Relaxed crystal structures

K2ZnSiO4 (Pc), relaxed in r2SCAN:
{"group": "Pn", "cell": {"a": 7.912, "b": 5.459, "c": 5.395, "beta": 90.19}, "sites": [["K", "2a", 0.75, 0.2442, 0.01], ["K", "2a", 0.497, 0.7553, 0.0159], ["Zn", "2a", 0.2481, 0.2253, 0.0005], ["Si", "2a", -0.0028, 0.7157, -0.0018], ["O", "2a", 0.0565, 0.4354, 0.0649], ["O", "2a", 0.949, 0.7323, 0.7027], ["O", "2a", 0.1564, 0.8964, 0.0589], ["O", "2a", 0.8261, 0.7773, 0.1562]]}

Cs2ZnSiO4 (Cm), relaxed in r2SCAN:
{"group": "Cm", "cell": {"a": 10.024, "b": 5.789, "c": 5.749, "beta": 124.95}, "sites": [["Cs", "2a", 0, 0, 0], ["Cs", "2a", 0.2481, 0, 0.7475], ["Zn", "2a", 0.4982, 0, 0.4974], ["Si", "2a", 0.7459, 0, 0.2443], ["O", "2a", 0.599, 0, 0.9047], ["O", "2a", 0.6661, 0, 0.4257], ["O", "4b", 0.3585, 0.2697, 0.3219]]}

Cs2ZnSiO4 (Cmc21), relaxed in r2SCAN:
{"group": "Cmc2_1", "cell": {"a": 5.832, "b": 12.515, "c": 8.103}, "sites": [["Cs", "4a", 0, 0.092, 0.415], ["Cs", "4a", 0, 0.4254, 0.5586], ["Zn", "4a", 0, 0.2919, 0.1406], ["Si", "4a", 0, 0.1993, 0.8526], ["O", "4a", 0, 0.3283, 0.8953], ["O", "4a", 0, 0.1448, 0.0388], ["O", "8b", 0.2277, 0.1611, 0.751]]}

Li2ZnSiO4 (Cmc21), relaxed in r2SCAN:
{"group": "Cmc2_1", "cell": {"a": 6.059, "b": 10.772, "c": 4.961}, "sites": [["Li", "8b", 0.2568, 0.0832, 0.995], ["Zn", "4a", 0, 0.8295, 0.9986], ["Si", "4a", 0, 0.3345, 0.0012], ["O", "4a", 0, 0.3341, 0.3299], ["O", "4a", 0, 0.8105, 0.3954], ["O", "8b", 0.2209, 0.4077, 0.8922]]}
